Relaxed point defects in Ag2MgSiSe4 (Pmn21)

Each is one defect in a periodic cell, named by the atoms that it adds and removes. Nearby atoms may have rearranged, and its site needn't be the most stable one. Unless it was free, the lattice is the bulk crystal's, which may come from another functional.

One interstitial Si atom (Ag12Mg6Se24Si7, charge +1, atomic moments summing to 0.6 μB), loosely relaxed in r2SCAN+rVV10:
49
Lattice="0 7.296 -6.8254 7.9261 0 -6.8254 -7.9261 -7.296 -6.8254" pbc="T T T"
Se 2.05 1.349 -17.731
Ag -2 -1.439 -17.087
Se 4.003 2.476 -14.874
Se 0.037 2.901 -14.725
Se 0.2 -4.453 -14.548
Se -1.868 -1.239 -14.472
Se 1.843 -1.122 -14.498
Mg -4.01 -2.76 -13.948
Si 0.053 -2.336 -13.738
Ag -1.843 1.419 -13.734
Mg 3.968 4.76 -13.75
Ag 1.905 1.413 -13.646
Si -3.603 -0.065 -12.512
Se -0.108 -2.192 -11.47
Se -3.999 -3.081 -11.373
Se -7.776 -2.346 -11.442
Se 3.849 -2.705 -11.294
Se 3.928 4.44 -11.173
Se 2.12 1.216 -11.079
Se 5.874 1.238 -11.052
Se -2.095 -6.203 -11.042
Se -2.091 1.478 -11.025
Mg -0.185 -4.541 -10.483
Si -4.006 -5.114 -10.417
Ag -2.406 -1.171 -10.398
Si 3.992 2.323 -10.356
Mg 0.259 2.847 -10.412
Ag -5.544 -1.253 -10.263
Si -4.025 2.578 -10.3
Ag 1.872 5.781 -10.272
Ag 1.982 -1.288 -10.135
Se -3.962 -4.837 -8.155
Se 3.955 2.2 -8.078
Se -0.037 2.88 -7.854
Se -1.88 -1.174 -7.81
Se 1.844 6.04 -7.694
Se 1.847 -1.168 -7.581
Se 6.081 -1.153 -7.531
Mg -3.98 -2.521 -7.085
Si -0.044 -2.306 -7.011
Si -0.007 4.938 -6.895
Ag -1.86 1.279 -6.809
Ag 6.145 1.447 -6.787
Ag -5.771 -6.093 -6.686
Ag 1.765 1.38 -6.726
Se -0.255 -2.269 -4.743
Se 2.026 1.054 -4.162
Mg 0.043 2.635 -3.512
Ag -2.265 -1.238 -3.251

Se in place of one Ag atom (Ag11Mg6Se25Si6, charge +1), relaxed in r2SCAN+rVV10:
48
Lattice="0 7.296 -6.8254 7.9261 0 -6.8254 -7.9261 -7.296 -6.8254" pbc="T T T"
Se 2.043 1.141 -17.61
Ag -2.142 -1.313 -17.035
Se 4.022 2.321 -14.943
Se -0.015 2.865 -14.652
Se 0.006 -4.39 -14.616
Se -1.762 -1.124 -14.476
Se 1.957 -1.199 -14.446
Mg -3.731 -2.677 -13.888
Si 0.075 -2.292 -13.757
Mg 4.009 4.653 -13.847
Ag 1.886 1.355 -13.684
Ag -2.08 1.49 -13.736
Se -6.41 0.9 -13.118
Se 0.087 -2.273 -11.482
Se 7.88 4.929 -11.482
Se -3.898 -2.831 -11.336
Se 3.924 4.455 -11.255
Se -2.107 -6.093 -11.097
Se -2.078 1.166 -11.147
Se 2.115 1.216 -11.096
Se 5.836 1.207 -11.034
Mg 0.009 2.648 -10.54
Si -3.944 -4.912 -10.426
Mg -0.167 -4.552 -10.399
Si -3.849 2.357 -10.384
Si 3.963 2.362 -10.384
Ag -5.829 -1.547 -10.166
Ag -2.044 -1.344 -10.206
Ag 2.212 -1.272 -10.199
Ag 2.123 6.095 -10.217
Se -4.16 -4.948 -8.198
Se 3.881 2.337 -8.108
Se 0.008 2.899 -7.938
Se 6.086 -1.189 -7.668
Se -1.819 -1.184 -7.643
Se 1.915 -1.231 -7.634
Se 1.915 6.027 -7.563
Mg -3.867 -2.689 -7.107
Si 0.035 -2.334 -6.946
Ag 1.742 1.298 -6.854
Ag 5.981 1.364 -6.856
Si -0.051 4.91 -6.923
Ag -1.778 1.347 -6.781
Se 0.01 -2.29 -4.663
Se -4.003 -2.915 -4.511
Se 2.098 1.257 -4.299
Mg 0.016 2.613 -3.573
Ag -2.174 -1.359 -3.431

Se in place of one Mg atom (Ag12Mg5Se25Si6, charge +2), relaxed in r2SCAN+rVV10:
48
Lattice="0 7.296 -6.8254 7.9261 0 -6.8254 -7.9261 -7.296 -6.8254" pbc="T T T"
Ag -2.112 -1.409 -17.027
Se 3.971 2.286 -14.928
Se 0.012 -4.505 -14.74
Se 1.882 -1.25 -14.455
Se 0.154 2.854 -14.543
Se -1.874 -1.229 -14.442
Si -0.008 -2.409 -13.901
Mg -4.017 -2.647 -13.838
Mg 3.982 4.625 -13.835
Ag -1.785 1.344 -13.647
Ag 2.004 1.26 -13.56
Se 0.277 -2.36 -11.573
Se -3.894 -2.819 -11.224
Se 3.906 4.414 -11.249
Se -2.167 -6.105 -11.071
Se -5.771 1.073 -11.078
Se -2.04 1.097 -11.073
Se 5.763 1.143 -11.035
Se 2.045 1.202 -10.998
Mg -0.051 2.666 -10.452
Si -3.924 2.212 -10.39
Si -4.044 -4.9 -10.342
Ag -1.798 -1.475 -10.278
Si 3.941 2.343 -10.34
Se -0.363 -4.479 -10.244
Ag -5.822 -1.377 -10.215
Ag 2.045 5.945 -10.194
Ag 2.388 -1.263 -10.117
Se -3.927 -4.992 -8.071
Se 3.884 2.311 -8.053
Se -0.082 2.915 -7.869
Se -1.85 -1.207 -7.697
Se 1.895 -1.178 -7.566
Se 6.023 -1.168 -7.601
Se 1.837 6.116 -7.622
Mg -3.914 -2.667 -7.043
Si 0.005 -2.259 -6.905
Si -0.033 4.99 -6.941
Ag -6.045 -5.928 -6.762
Ag -1.851 1.343 -6.772
Ag 1.701 1.395 -6.795
Ag 6.04 1.394 -6.824
Se -0.011 4.94 -4.665
Se -0.084 -2.283 -4.639
Se -3.994 -2.996 -4.467
Se 2.097 1.194 -4.233
Mg -0.058 2.585 -3.702
Ag -2.275 -1.39 -3.34

Se in place of one Mg atom (Ag12Mg5Se25Si6, charge -2), loosely relaxed in r2SCAN+rVV10:
48
Lattice="0 7.296 -6.8254 7.9261 0 -6.8254 -7.9261 -7.296 -6.8254" pbc="T T T"
Se 2.107 1.264 -17.784
Ag -1.502 -1.166 -16.911
Se 3.974 2.434 -14.882
Se 0.274 -4.203 -14.82
Se -1.873 -1.176 -14.361
Se 1.911 -1.051 -14.394
Mg -3.921 -2.736 -13.732
Si 0.057 -2.235 -13.678
Ag -1.621 1.447 -13.704
Mg 3.994 4.711 -13.721
Ag -1.025 -6.054 -13.583
Ag 1.729 1.526 -13.592
Se 0.01 -2.659 -11.496
Se -7.644 -2.425 -11.539
Se -3.808 -2.958 -11.148
Se 5.651 1.102 -11.088
Se -2.099 1.3 -11.106
Se 4.166 4.437 -11.111
Se -1.025 -5.974 -10.976
Se 2.001 1.26 -10.989
Si -3.993 2.401 -10.359
Mg -0.066 2.709 -10.425
Si -4.402 -4.992 -10.336
Si 3.892 2.336 -10.289
Ag 2.208 6.033 -10.294
Ag 1.827 -1.318 -10.198
Ag -5.509 -1.21 -10.197
Ag -1.637 -1.144 -10.228
Se -3.945 -5.001 -8.098
Se 0.049 -4.277 -8.046
Se 4.16 2.237 -8.017
Se 0.083 2.818 -7.846
Se 1.962 6.028 -7.668
Se -1.847 -1.193 -7.616
Se 1.912 -1.162 -7.571
Se 6.149 -1.211 -7.585
Mg -3.991 -2.638 -7.047
Si 0.093 4.906 -6.962
Si 0.034 -2.357 -6.928
Ag -1.869 1.357 -6.837
Ag -5.985 -6.025 -6.713
Ag 2.01 1.371 -6.671
Se 0.04 -2.279 -4.636
Se 4.636 0.651 -4.604
Se -4.028 -2.796 -4.432
Se 1.536 1.302 -4.078
Mg -0.501 2.784 -3.562
Ag -2.115 -1.416 -3.323

Se in place of one Mg atom (Ag12Mg5Se25Si6, charge +1, atomic moments summing to 0.7 μB), relaxed in r2SCAN+rVV10:
48
Lattice="0 7.296 -6.8254 7.9261 0 -6.8254 -7.9261 -7.296 -6.8254" pbc="T T T"
Ag -2.118 -1.442 -17.024
Se 4.017 2.3 -14.93
Se 0.018 -4.472 -14.691
Se 0.183 2.835 -14.564
Se -1.856 -1.214 -14.453
Se 1.898 -1.249 -14.518
Mg -3.991 -2.631 -13.862
Si 0.023 -2.37 -13.856
Mg 3.977 4.624 -13.858
Ag -1.782 1.356 -13.652
Ag 2.044 1.224 -13.581
Se 0.251 -2.277 -11.564
Se -3.914 -2.872 -11.272
Se 3.899 4.412 -11.266
Se -2.217 -6.159 -11.068
Se -2.013 1.118 -11.071
Se -5.767 1.128 -11.037
Se 2.067 1.19 -11.011
Se 5.782 1.165 -11.026
Si -4.075 -4.938 -10.359
Si -3.908 2.221 -10.393
Mg -0.02 2.658 -10.445
Ag -1.889 -1.449 -10.272
Ag -5.773 -1.35 -10.278
Si 3.939 2.342 -10.347
Se -0.583 -4.415 -10.212
Ag 2.047 5.94 -10.182
Ag 2.38 -1.3 -10.119
Se -3.938 -5 -8.086
Se 3.903 2.329 -8.064
Se -0.055 2.9 -7.865
Se -1.857 -1.23 -7.679
Se 1.878 -1.197 -7.571
Se 6.038 -1.182 -7.595
Se 1.847 6.121 -7.611
Mg -3.939 -2.677 -7.048
Si -0.006 -2.307 -6.903
Si -0.014 4.97 -6.94
Ag -1.835 1.304 -6.77
Ag 1.748 1.37 -6.799
Ag 6.046 1.376 -6.823
Ag -6.043 -5.913 -6.728
Se 0.002 4.947 -4.663
Se -0.079 -2.295 -4.633
Se -3.956 -2.983 -4.475
Se 2.03 1.19 -4.221
Mg -0.068 2.621 -3.637
Ag -2.264 -1.368 -3.332

Se in place of one Mg atom (Ag12Mg5Se25Si6, charge -1, atomic moments summing to 0.7 μB), loosely relaxed in r2SCAN+rVV10:
48
Lattice="0 7.296 -6.8254 7.9261 0 -6.8254 -7.9261 -7.296 -6.8254" pbc="T T T"
Se 2.162 1.176 -17.822
Ag -1.76 -1.089 -16.976
Se 0.341 -4.211 -14.896
Se 3.936 2.373 -14.868
Se 0.086 3.021 -14.867
Se -1.845 -1.15 -14.383
Se 1.917 -1.054 -14.3
Ag -1.13 -6.035 -13.801
Mg 3.953 4.672 -13.766
Mg -3.926 -2.679 -13.737
Si 0.054 -2.281 -13.731
Ag -1.541 1.47 -13.622
Ag 1.677 1.535 -13.488
Se -3.129 -6.518 -11.492
Se -0.01 -2.775 -11.534
Se -7.761 -2.286 -11.479
Se 4.108 4.431 -11.15
Se -0.889 -5.765 -11.144
Se -3.866 -2.92 -11.135
Se 5.672 1.108 -11.075
Se -2.056 1.276 -11.05
Se 2.01 1.229 -10.911
Mg -0.039 2.712 -10.351
Si -4.342 -4.963 -10.282
Ag -1.664 -1.236 -10.251
Si 3.911 2.335 -10.282
Si -3.978 2.356 -10.337
Ag 2.174 5.999 -10.281
Ag 1.813 -1.411 -10.175
Ag -5.584 -1.262 -10.07
Se -3.881 -5.034 -8.065
Se 4.201 2.289 -8.005
Se 0.076 2.831 -7.754
Se 1.933 6.044 -7.656
Se -1.847 -1.203 -7.625
Se 6.11 -1.227 -7.609
Se 1.9 -1.142 -7.561
Mg -3.964 -2.655 -7.023
Si 0.032 -2.352 -6.921
Si 0.062 4.942 -6.93
Ag -1.894 1.34 -6.833
Ag -6.013 -6.012 -6.745
Ag 2.07 1.41 -6.696
Se 0.015 -2.296 -4.627
Se -4.06 -2.842 -4.413
Se 1.653 1.278 -4.099
Mg -0.411 2.764 -3.655
Ag -2.143 -1.434 -3.356

Se in place of one Si atom (Ag12Mg6Se25Si5, charge +2), relaxed in r2SCAN+rVV10:
48
Lattice="0 7.296 -6.8254 7.9261 0 -6.8254 -7.9261 -7.296 -6.8254" pbc="T T T"
Ag -2.376 -1.421 -16.994
Se 3.821 2.16 -14.961
Se 0.64 2.753 -14.918
Se -0.074 -4.523 -14.649
Se 1.798 -1.332 -14.548
Se -1.89 -1.185 -14.441
Ag -1.35 1.416 -13.892
Mg 3.858 4.567 -13.937
Mg -4.007 -2.584 -13.793
Si -0.068 -2.417 -13.797
Ag 1.687 1.011 -13.401
Se -0.031 -2.472 -11.513
Se 7.785 5.028 -11.424
Se 3.851 4.308 -11.335
Se -3.874 -2.813 -11.207
Se -5.706 1.13 -11.204
Se -1.98 1.344 -11.206
Se -2.156 -6.193 -11.077
Se 5.795 1.145 -10.997
Se 2.016 1.136 -10.881
Mg 0.019 -4.871 -10.646
Si -3.915 2.33 -10.464
Si -3.893 -4.9 -10.335
Ag -5.85 -1.381 -10.325
Ag -1.948 -1.142 -10.278
Si 3.927 2.277 -10.323
Mg 0.016 2.779 -10.347
Ag 2.008 -1.438 -10.204
Ag 2.429 6.042 -10.021
Se 3.866 2.387 -8.05
Se -3.674 -4.923 -8.043
Se -0.052 2.88 -7.753
Se 1.746 -1.087 -7.663
Se -2.077 -0.954 -7.69
Se 5.946 -1.247 -7.632
Se 1.789 6.135 -7.529
Mg -4.032 -2.623 -6.97
Se -0.175 -2.359 -6.985
Ag -5.904 -5.76 -6.937
Si -0.093 4.985 -6.877
Ag 5.912 1.303 -6.826
Ag -2.002 1.506 -6.749
Ag 1.817 1.418 -6.63
Se 0.273 -2.125 -4.53
Se -3.928 -2.813 -4.371
Se 2.108 1.277 -4.071
Mg -0.075 2.67 -3.59
Ag -1.891 -1.471 -3.376

Se in place of one Si atom (Ag12Mg6Se25Si5, charge +1, atomic moments summing to 0.7 μB), relaxed in r2SCAN+rVV10:
48
Lattice="0 7.296 -6.8254 7.9261 0 -6.8254 -7.9261 -7.296 -6.8254" pbc="T T T"
Ag -2.354 -1.406 -16.981
Se 3.847 2.203 -14.963
Se 0.512 2.728 -14.952
Se -0.052 -4.522 -14.652
Se 1.816 -1.337 -14.549
Se -1.883 -1.21 -14.431
Ag -1.395 1.379 -13.851
Mg 3.866 4.568 -13.928
Mg -4.009 -2.596 -13.794
Si -0.045 -2.425 -13.791
Ag 1.705 1.027 -13.453
Se -0.012 -2.455 -11.511
Se 7.796 5.004 -11.43
Se 3.861 4.326 -11.335
Se -3.862 -2.821 -11.215
Se -5.711 1.128 -11.193
Se -1.991 1.345 -11.193
Se -2.153 -6.191 -11.086
Se 5.788 1.152 -10.984
Se 2.015 1.16 -10.918
Mg 0.021 -4.86 -10.662
Si -3.923 2.337 -10.443
Mg 0.013 2.784 -10.358
Si -3.895 -4.905 -10.342
Ag -5.851 -1.388 -10.324
Ag -1.965 -1.141 -10.273
Si 3.918 2.296 -10.332
Ag 2.031 -1.413 -10.189
Ag 2.41 6.055 -10.019
Se -3.701 -4.935 -8.057
Se 3.879 2.386 -8.058
Se -0.044 2.878 -7.769
Se -2.061 -0.952 -7.686
Se 5.954 -1.245 -7.609
Se 1.796 -1.091 -7.641
Se 1.797 6.125 -7.522
Mg -3.995 -2.622 -7.006
Se -0.153 -2.371 -6.953
Ag -5.897 -5.801 -6.934
Si -0.084 4.967 -6.881
Ag 5.938 1.304 -6.835
Ag 1.831 1.415 -6.66
Ag -1.999 1.52 -6.716
Se 0.218 -2.112 -4.459
Se -3.956 -2.828 -4.41
Se 2.11 1.278 -4.095
Mg -0.064 2.659 -3.591
Ag -1.982 -1.443 -3.354

Ag in place of one Se atom (Ag13Mg6Se23Si6, charge +1), relaxed in r2SCAN+rVV10:
48
Lattice="0 7.296 -6.8254 7.9261 0 -6.8254 -7.9261 -7.296 -6.8254" pbc="T T T"
Se -0.001 -2.283 -18.281
Se 1.994 1.313 -17.74
Ag -2.158 -1.322 -17.019
Se -0.098 -4.399 -14.91
Se 3.921 2.48 -14.86
Se 1.862 -1.183 -14.491
Se 0.001 2.905 -14.469
Se -1.901 -1.083 -14.4
Si -0.049 -2.363 -13.946
Mg -4.058 -2.551 -13.81
Mg 3.958 4.768 -13.732
Ag 1.911 1.331 -13.566
Ag -2.004 1.528 -13.481
Ag 1.347 -2.893 -11.97
Ag -1.312 -2.497 -11.781
Se 3.831 4.513 -11.165
Se -3.79 -2.78 -11.141
Se 5.71 1.247 -11.089
Se 1.999 1.282 -10.967
Se -2.064 -6.058 -10.946
Se -2.167 1.152 -10.936
Mg -0.137 2.726 -10.384
Si -3.959 -4.925 -10.309
Ag -5.787 -1.27 -10.292
Si -3.967 2.354 -10.296
Si 3.894 2.42 -10.313
Mg -0.098 -4.557 -10.173
Ag 1.932 6.041 -10.122
Ag 2.441 -1.119 -9.949
Se -4.101 -4.952 -8.028
Se -1.758 -1.198 -7.982
Se 3.95 2.415 -8.03
Se -0.153 2.959 -7.788
Se 6.014 -1.078 -7.553
Se 1.81 6.24 -7.543
Se 1.852 -1.115 -7.449
Mg -3.812 -2.549 -7.214
Si -0.071 -2.243 -6.884
Ag -2.017 1.155 -6.862
Si -0.043 5.048 -6.918
Ag 1.776 1.516 -6.836
Ag 6.094 1.473 -6.699
Ag -6.322 -5.715 -6.625
Se -0.187 -2.213 -4.593
Se -4.056 -2.842 -4.504
Se 2.143 1.252 -4.269
Mg -0.032 2.606 -3.842
Ag -2.312 -1.223 -3.283

Ag in place of one Se atom (Ag13Mg6Se23Si6, charge +3), loosely relaxed in r2SCAN+rVV10:
48
Lattice="0 7.296 -6.8254 7.9261 0 -6.8254 -7.9261 -7.296 -6.8254" pbc="T T T"
Ag -2.144 -1.48 -17.08
Se 3.522 2.585 -14.993
Se 1.794 -1.268 -14.721
Se 0.051 -4.503 -14.559
Se -1.861 -1.276 -14.526
Mg -3.948 -2.678 -13.875
Si 0.009 -2.33 -13.779
Mg 3.998 4.782 -13.775
Ag 2.512 0.811 -13.428
Ag -2.204 1.05 -13.443
Mg 0.081 -4.881 -11.599
Se 0.128 -2.356 -11.502
Se -3.688 -2.882 -11.301
Se 3.877 4.394 -11.238
Se -5.714 1.066 -11.121
Se 5.823 1.202 -11.063
Se -2.032 -6.225 -10.988
Se 2.063 1.212 -10.98
Se -2.042 1.224 -10.913
Si -3.852 -4.965 -10.483
Ag -5.683 -1.505 -10.474
Si -3.983 2.351 -10.405
Si 3.954 2.325 -10.332
Mg 0.02 2.68 -10.336
Ag 2.205 -1.289 -10.187
Ag 2.175 6.059 -10.168
Ag -1.884 -1.358 -10.082
Se -3.791 -4.874 -8.145
Se 3.948 2.286 -8.058
Ag -1.502 -3.6 -7.944
Se -0.18 2.79 -7.769
Se 6.091 -1.184 -7.628
Se 1.824 -1.119 -7.618
Se 1.861 6.007 -7.626
Se -1.955 -0.991 -7.494
Mg -4.167 -2.567 -6.965
Ag -5.879 -6.02 -6.88
Si -0.022 4.904 -6.925
Ag 6.017 1.321 -6.752
Ag 1.815 1.446 -6.778
Si -0.022 -1.943 -6.698
Ag -2.421 1.698 -6.743
Se 0.001 4.937 -4.652
Se -3.939 -2.866 -4.46
Se 0.013 -2.231 -4.504
Se 2.141 1.253 -4.203
Mg 0.004 2.629 -3.578
Ag -2.165 -1.293 -3.351

Ag in place of one Se atom (Ag13Mg6Se23Si6, charge -1), relaxed in r2SCAN+rVV10:
48
Lattice="0 7.296 -6.8254 7.9261 0 -6.8254 -7.9261 -7.296 -6.8254" pbc="T T T"
Ag -2.072 -1.332 -16.913
Ag -1.24 0.772 -15.137
Ag 1.464 0.841 -15.097
Se 3.724 2.363 -14.929
Se 0.108 -4.708 -14.551
Se -1.845 -1.583 -14.281
Se 1.973 -1.569 -14.26
Ag 0.03 2.932 -14.349
Mg 3.822 4.69 -13.833
Mg -4.067 -2.767 -13.623
Si 0.07 -2.646 -13.601
Se -7.907 -2.364 -11.41
Se 0.032 -2.693 -11.317
Se -1.989 1.487 -11.259
Se 1.98 1.458 -11.323
Se -2.196 -6.173 -11.199
Se 3.71 -2.805 -11.182
Se -5.595 1.067 -11.177
Se 3.957 4.519 -11.23
Se -3.762 -2.774 -11.063
Se 5.69 1.254 -10.959
Mg 0.005 2.977 -10.475
Si -3.882 2.396 -10.383
Si 3.805 2.421 -10.372
Mg 0.09 -5.085 -10.291
Si -3.872 -4.888 -10.284
Ag -1.625 -0.914 -10.217
Ag -5.789 -1.395 -10.073
Ag 1.651 -0.871 -10.147
Ag 2.197 6.052 -10.093
Se 3.78 2.341 -8.083
Se -3.525 -5.047 -8.019
Se -0.118 2.858 -7.821
Se 5.997 -1.264 -7.556
Se -1.879 -1.012 -7.59
Se 1.846 -1.009 -7.541
Se 1.86 6.017 -7.519
Ag 5.905 1.307 -6.979
Ag -5.686 -5.969 -6.929
Mg -3.668 -2.734 -6.881
Si -0.047 4.914 -6.878
Si -0.028 -2.163 -6.742
Ag -2.115 1.502 -6.717
Ag 1.722 1.466 -6.589
Se -0.072 -1.858 -4.435
Se 2.115 1.335 -4.038
Mg -0.101 2.622 -3.493
Ag -2.394 -1.323 -3.307

Ag in place of one Se atom (Ag13Mg6Se23Si6, charge -3), relaxed in r2SCAN+rVV10:
48
Lattice="0 7.296 -6.8254 7.9261 0 -6.8254 -7.9261 -7.296 -6.8254" pbc="T T T"
Se -0.003 -2.309 -18.275
Ag -2.185 -1.287 -17.105
Se 3.545 2.522 -14.905
Se 0.132 -4.628 -14.81
Se 1.962 -1.361 -14.595
Se -1.859 -1.5 -14.548
Ag 1.251 1.244 -14.154
Si 0.122 -2.532 -13.911
Mg 3.777 4.826 -13.857
Mg -3.97 -2.752 -13.741
Ag -1.273 0.681 -13.233
Mg -0.104 2.779 -11.776
Se 0.092 -2.67 -11.669
Se 2.088 1.276 -11.283
Se 3.876 4.461 -11.272
Se -2.11 -6.141 -11.224
Se -3.7 -2.784 -11.161
Se 3.805 -2.739 -11.241
Se -5.775 1.226 -11.131
Se 5.772 1.253 -11.044
Se -2.094 1.325 -10.752
Ag -5.716 -1.315 -10.365
Si 3.864 2.353 -10.403
Si -3.991 2.455 -10.355
Si -3.811 -4.896 -10.337
Mg -0.005 -4.867 -10.165
Ag 1.735 -1.145 -10.196
Ag 2.242 6.102 -10.003
Ag -1.503 -2.421 -9.512
Se 3.77 2.303 -8.106
Se -3.54 -4.964 -8.046
Se -0.07 2.97 -7.954
Ag -0.721 -4.292 -7.699
Se 6.016 -1.172 -7.556
Se 1.636 -1.105 -7.585
Se -2.041 -0.682 -7.493
Se 1.911 6.09 -7.449
Mg -3.73 -2.572 -7.004
Ag 5.979 1.457 -6.981
Ag -5.728 -5.83 -6.889
Si -0.027 4.933 -6.916
Si -0.366 -2.132 -6.768
Ag -2.132 1.891 -6.782
Ag 1.59 1.413 -6.712
Se 0.07 -1.978 -4.439
Se 2.199 1.3 -4.158
Mg -0.009 2.615 -3.717
Ag -2.192 -1.368 -3.324

Ag in place of one Se atom (Ag13Mg6Se23Si6, charge +2, atomic moments summing to 0.6 μB), loosely relaxed in r2SCAN+rVV10:
48
Lattice="0 7.296 -6.8254 7.9261 0 -6.8254 -7.9261 -7.296 -6.8254" pbc="T T T"
Ag -2.131 -1.451 -17.103
Se 3.564 2.638 -14.978
Se 1.848 -1.272 -14.676
Se 0.073 -4.49 -14.55
Se -1.832 -1.28 -14.542
Mg -3.943 -2.666 -13.882
Si 0.043 -2.319 -13.765
Mg 3.981 4.844 -13.776
Ag 2.536 0.862 -13.439
Ag -2.214 1.001 -13.408
Mg 0.081 -4.823 -11.576
Se 0.123 -2.301 -11.49
Se -3.725 -2.87 -11.304
Se 3.876 4.417 -11.23
Se -5.748 1.093 -11.067
Se -2.033 -6.179 -10.974
Se 2.064 1.216 -10.979
Se 5.808 1.217 -11.047
Se -2.07 1.221 -10.882
Si -3.883 -4.947 -10.458
Ag -5.707 -1.483 -10.433
Si -3.99 2.38 -10.39
Mg 0.007 2.711 -10.372
Si 3.946 2.343 -10.324
Ag 2.099 6.041 -10.205
Ag 2.221 -1.288 -10.092
Ag -1.921 -1.404 -10.038
Se -3.81 -4.872 -8.131
Ag -1.333 -3.923 -8.024
Se 3.922 2.299 -8.046
Se -0.182 2.832 -7.792
Se 1.807 -1.127 -7.56
Se 6.096 -1.145 -7.642
Se 1.874 6.029 -7.635
Se -1.936 -0.973 -7.498
Mg -3.998 -2.525 -7.022
Si -0.02 4.933 -6.942
Ag -5.882 -6.023 -6.833
Si -0.062 -2.203 -6.834
Ag 1.759 1.431 -6.787
Ag -2.375 1.63 -6.775
Ag 6.014 1.359 -6.749
Se 0.007 4.938 -4.664
Se -0.032 -2.256 -4.565
Se -3.999 -2.86 -4.489
Se 2.128 1.26 -4.201
Mg -0.012 2.629 -3.579
Ag -2.193 -1.321 -3.377

Ag in place of one Se atom (Ag13Mg6Se23Si6, charge -2, atomic moments summing to 0.5 μB), relaxed in r2SCAN+rVV10:
48
Lattice="0 7.296 -6.8254 7.9261 0 -6.8254 -7.9261 -7.296 -6.8254" pbc="T T T"
Se 0.007 -2.292 -18.296
Ag -2.145 -1.307 -17.055
Se 3.537 2.52 -14.902
Se 0.126 -4.632 -14.726
Se -1.886 -1.523 -14.482
Se 1.884 -1.336 -14.517
Ag 1.23 1.291 -14.078
Mg 3.795 4.836 -13.864
Si 0.073 -2.548 -13.825
Mg -4.029 -2.766 -13.741
Ag -1.356 0.725 -13.288
Mg -0.067 2.631 -11.703
Se 0.139 -2.625 -11.564
Se 2.175 1.256 -11.315
Se 3.901 4.496 -11.27
Se -3.74 -2.806 -11.151
Se -2.092 -6.137 -11.146
Se -5.753 1.172 -11.101
Se 5.829 1.297 -11.05
Se -2.104 1.223 -10.756
Si 3.915 2.385 -10.412
Si -3.845 -4.915 -10.325
Ag -5.743 -1.364 -10.277
Si -3.966 2.412 -10.342
Mg 0.057 -4.887 -10.22
Ag 1.945 -1.137 -10.217
Ag 2.101 6.026 -10.092
Ag -1.576 -2.322 -9.55
Se 3.79 2.292 -8.119
Se -3.574 -4.937 -8.036
Se -0.08 2.994 -8
Ag -0.771 -4.286 -7.736
Se 6.016 -1.153 -7.593
Se 1.687 -1.021 -7.629
Se -2.082 -0.668 -7.491
Se 1.895 6.095 -7.519
Mg -3.812 -2.539 -7.006
Si -0.311 -2.072 -6.967
Ag -5.74 -5.87 -6.855
Ag 5.958 1.436 -6.91
Si -0.034 4.952 -6.942
Ag -2.12 1.921 -6.791
Ag 1.575 1.498 -6.701
Se 0.007 -2.12 -4.621
Se -4.037 -2.793 -4.422
Se 2.179 1.274 -4.154
Mg 0.022 2.663 -3.653
Ag -2.134 -1.308 -3.366

Ag in place of one Mg atom (Ag13Mg5Se24Si6, charge -1), relaxed in r2SCAN+rVV10:
48
Lattice="0 7.296 -6.8254 7.9261 0 -6.8254 -7.9261 -7.296 -6.8254" pbc="T T T"
Ag -2.116 -1.338 -17.045
Se 3.941 2.339 -14.912
Se 0 -4.404 -14.672
Se -0.006 2.868 -14.651
Se -1.846 -1.188 -14.473
Se 1.902 -1.203 -14.466
Mg 3.985 4.656 -13.873
Mg -3.916 -2.627 -13.845
Si 0.024 -2.315 -13.752
Ag 1.817 1.345 -13.607
Ag -1.854 1.357 -13.591
Se 0.026 -2.273 -11.512
Se -3.979 -2.9 -11.276
Se 3.954 4.42 -11.283
Se -2.16 -6.143 -11.074
Se -5.775 1.171 -11.065
Se -2.065 1.171 -11.011
Se 2.101 1.195 -11.025
Se 5.822 1.205 -11.043
Ag -0.012 -4.686 -10.492
Mg 0 2.643 -10.466
Si -3.969 -4.986 -10.381
Si -3.955 2.312 -10.377
Si 3.955 2.352 -10.364
Ag -2.094 -1.399 -10.212
Ag 2.13 -1.351 -10.19
Ag -5.781 -1.316 -10.221
Ag 2.129 5.976 -10.195
Se -3.96 -4.964 -8.098
Se 3.941 2.352 -8.086
Se -0.005 2.868 -7.866
Se -1.839 -1.208 -7.623
Se 1.878 -1.215 -7.604
Se 6.084 -1.198 -7.634
Se 1.887 6.084 -7.614
Mg -3.935 -2.647 -7.041
Si 0.013 -2.383 -6.919
Si 0.018 4.942 -6.95
Ag -6.062 -5.934 -6.798
Ag -1.883 1.338 -6.812
Ag 1.83 1.335 -6.79
Ag 6.047 1.37 -6.8
Se 0.009 4.958 -4.672
Se 0.007 -2.313 -4.632
Se -3.963 -2.897 -4.454
Se 2.045 1.208 -4.206
Mg -0.023 2.656 -3.591
Ag -2.14 -1.343 -3.386
